Relaxed structures: P63/mmc Ti2AlN(0001) on P-3m1 CaCd2P2(0001)

9 cells of Ti2AlN(0001) on 4 of CaCd2P2(0001), with [2-1-10] along [11-20]; the film is strained by −4.2% and −4.2% in the plane and +2.5% along its normal. The learned potential PET-MAD placed the film on the substrate, for up to three pairs of terminations. DFT then relaxed up to 6 Å on each side of the interface, with the rest of the substrate held and the rest of the film rigid, and the same atoms of each slab alone.

The interface (18 Al, 16 Ca, 32 Cd, 18 N, 32 P and 36 Ti atoms), relaxed in r2SCAN+rVV10:
152
Lattice="8.5548 0 0 -4.2774 7.4086 0 0 0 53.76" pbc="T T F"
Cd 2.136 1.237 7.109
Cd 6.413 1.237 7.109
Cd -0.003 4.941 7.109
Cd 4.275 4.941 7.109
P -0.004 2.471 7.647
P 4.274 2.471 7.647
P -2.143 6.176 7.647
P 2.135 6.176 7.647
Ca 0 0.002 9.431
Ca 4.278 0.002 9.431
Ca -2.138 3.706 9.431
Ca 2.139 3.706 9.431
P 2.139 1.235 11.089
P 6.416 1.235 11.089
P 0 4.939 11.089
P 4.277 4.939 11.089
Cd 0 2.47 11.926
Cd 4.277 2.47 11.926
Cd -2.139 6.174 11.926
Cd 2.139 6.174 11.926
Cd 2.139 1.235 13.857
Cd 6.416 1.235 13.857
Cd 0 4.939 13.857
Cd 4.277 4.939 13.857
P 0 2.47 14.717
P 4.277 2.47 14.717
P -2.139 6.174 14.717
P 2.139 6.174 14.717
Ca 0 0 16.397
Ca 4.277 0 16.397
Ca -2.139 3.704 16.397
Ca 2.139 3.704 16.397
P 2.139 1.235 18.077
P 6.416 1.235 18.077
P 0 4.939 18.077
P 4.277 4.939 18.077
Cd 0 2.47 18.937
Cd 4.277 2.47 18.937
Cd -2.139 6.174 18.937
Cd 2.139 6.174 18.937
Cd 2.139 1.235 20.868
Cd 6.416 1.235 20.868
Cd 0 4.939 20.868
Cd 4.277 4.939 20.868
P 0 2.47 21.728
P 4.277 2.47 21.728
P -2.139 6.174 21.728
P 2.139 6.174 21.728
Ca 0 0 23.408
Ca 4.277 0 23.408
Ca -2.139 3.704 23.408
Ca 2.139 3.704 23.408
P 2.139 1.235 25.088
P 6.416 1.235 25.088
P 0 4.939 25.088
P 4.277 4.939 25.088
Cd 0 2.47 25.948
Cd 4.277 2.47 25.948
Cd -2.139 6.174 25.948
Cd 2.139 6.174 25.948
Cd 2.139 1.235 27.879
Cd 6.416 1.235 27.879
Cd 0 4.939 27.879
Cd 4.277 4.939 27.879
P 4.277 2.487 28.664
P -2.201 6.171 28.742
P 2.205 6.175 28.743
P 0.005 2.434 28.798
Ca 4.273 0.004 30.012
Ca 6.242 3.56 30.532
Ca 2.353 3.524 30.626
Ca -0.002 0.062 30.68
P 0.008 4.998 31.133
Cd 4.406 1.608 32.614
Cd -1.646 5.985 32.84
Cd 1.603 6.02 32.842
Cd 0.005 3.325 32.92
P 7.037 1.115 33.097
P 1.676 1.199 33.08
P 4.293 4.679 33.081
Ti 0.013 0.21 35.004
Ti 2.86 0.257 35.118
Ti 5.702 0.261 35.119
Ti -1.452 2.677 35.159
Ti 1.447 2.678 35.17
Ti 4.261 2.761 35.154
Ti -2.869 5.142 35.18
Ti 2.874 5.138 35.167
Ti -0.002 5.163 35.189
N -0.001 1.85 36.305
N 2.863 1.875 36.348
N 5.689 1.88 36.339
N -2.849 6.818 36.305
N 0.005 6.817 36.333
N 2.856 6.817 36.297
N -1.426 4.338 36.359
N 1.427 4.343 36.356
N 4.277 4.35 36.397
Ti 1.419 1.045 37.53
Ti 7.14 1.043 37.525
Ti 4.276 1.051 37.536
Ti -0.002 3.511 37.543
Ti -1.428 5.996 37.532
Ti 1.43 5.996 37.527
Ti 4.277 6.014 37.53
Ti 2.844 3.515 37.568
Ti 5.709 3.516 37.564
Al 0 0.229 39.813
Al 2.852 0.229 39.813
Al 5.703 0.229 39.813
Al -1.426 2.698 39.813
Al 1.426 2.698 39.813
Al 4.277 2.698 39.813
Al -2.852 5.168 39.813
Al 0 5.168 39.813
Al 2.852 5.168 39.813
Ti 1.425 1.051 42.06
Ti 4.276 1.051 42.06
Ti 7.128 1.051 42.06
Ti -0.001 3.521 42.06
Ti 2.851 3.521 42.06
Ti 5.702 3.521 42.06
Ti -1.427 5.99 42.06
Ti 1.425 5.99 42.06
Ti 4.276 5.99 42.06
N -0.001 1.875 43.263
N 2.851 1.875 43.263
N 5.702 1.875 43.263
N -1.427 4.345 43.263
N 1.425 4.345 43.263
N 4.276 4.345 43.263
N -2.853 6.814 43.263
N -0.001 6.814 43.263
N 2.851 6.814 43.263
Ti 0 0.227 44.468
Ti 2.852 0.227 44.468
Ti 5.703 0.227 44.468
Ti -1.426 2.696 44.468
Ti 1.426 2.696 44.468
Ti 4.277 2.696 44.468
Ti -2.852 5.166 44.468
Ti 0 5.166 44.468
Ti 2.852 5.166 44.468
Al 1.425 1.048 46.726
Al 4.277 1.048 46.726
Al 7.128 1.048 46.726
Al -0.001 3.517 46.726
Al 2.851 3.517 46.726
Al 5.703 3.517 46.726
Al -1.426 5.987 46.726
Al 1.425 5.987 46.726
Al 4.277 5.987 46.726

The strained slab of P63/mmc Ti2AlN(0001) alone (18 Al, 18 N and 36 Ti atoms), relaxed in r2SCAN+rVV10:
72
Lattice="8.5548 0 0 -4.2774 7.4086 0 0 0 25.6" pbc="T T F"
Ti 0 0.213 7.014
Ti 2.852 0.213 7.014
Ti 5.704 0.213 7.014
Ti -1.425 2.682 7.015
Ti 1.426 2.682 7.014
Ti 4.278 2.682 7.014
Ti -2.851 5.152 7.014
Ti 0 5.152 7.014
Ti 2.852 5.152 7.015
N 0.009 1.855 8.199
N 2.86 1.855 8.199
N 5.712 1.855 8.199
N -1.417 4.324 8.199
N 1.435 4.324 8.199
N 4.286 4.324 8.199
N -2.843 6.794 8.199
N 0.009 6.794 8.199
N 2.86 6.794 8.199
Ti 1.438 1.029 9.399
Ti 4.29 1.029 9.399
Ti 7.141 1.029 9.399
Ti 0.013 3.499 9.399
Ti 2.864 3.499 9.399
Ti 5.716 3.499 9.399
Ti -1.413 5.968 9.399
Ti 1.438 5.968 9.399
Ti 4.29 5.968 9.399
Al 0.007 0.21 11.678
Al 2.859 0.21 11.678
Al 5.711 0.21 11.678
Al -1.418 2.68 11.678
Al 1.433 2.68 11.678
Al 4.285 2.68 11.678
Al -2.844 5.149 11.678
Al 0.007 5.149 11.678
Al 2.859 5.149 11.678
Ti 1.432 1.033 13.924
Ti 4.284 1.033 13.924
Ti 7.135 1.033 13.924
Ti 0.006 3.503 13.924
Ti 2.858 3.503 13.924
Ti 5.71 3.503 13.924
Ti -1.419 5.972 13.924
Ti 1.432 5.972 13.924
Ti 4.284 5.972 13.924
N 0.006 1.857 15.128
N 2.858 1.857 15.128
N 5.71 1.857 15.128
N -1.419 4.327 15.128
N 1.432 4.327 15.128
N 4.284 4.327 15.128
N -2.845 6.796 15.128
N 0.006 6.796 15.128
N 2.858 6.796 15.128
Ti 0.008 0.209 16.332
Ti 2.859 0.209 16.332
Ti 5.711 0.209 16.332
Ti -1.418 2.678 16.332
Ti 1.433 2.678 16.332
Ti 4.285 2.678 16.332
Ti -2.844 5.148 16.332
Ti 0.008 5.148 16.332
Ti 2.859 5.148 16.332
Al 1.433 1.029 18.59
Al 4.284 1.029 18.59
Al 7.136 1.029 18.59
Al 0.007 3.499 18.59
Al 2.859 3.499 18.59
Al 5.71 3.499 18.59
Al -1.419 5.968 18.59
Al 1.433 5.968 18.59
Al 4.284 5.968 18.59
